Relaxed crystal structures

Sc5GeTe4 (C2/m), relaxed in r2SCAN:
{"group": "C2/m", "cell": {"a": 13.756, "b": 4.081, "c": 10.122, "beta": 119.6}, "sites": [["Ge", "2a", 0, 0, 0], ["Te", "4i", 0.1956, 0, 0.8041], ["Te", "4i", 0.3932, 0, 0.5918], ["Sc", "4i", 0.1818, 0, 0.2698], ["Sc", "4i", 0.5849, 0, 0.9128], ["Sc", "2c", 0, 0, 0.5]]}
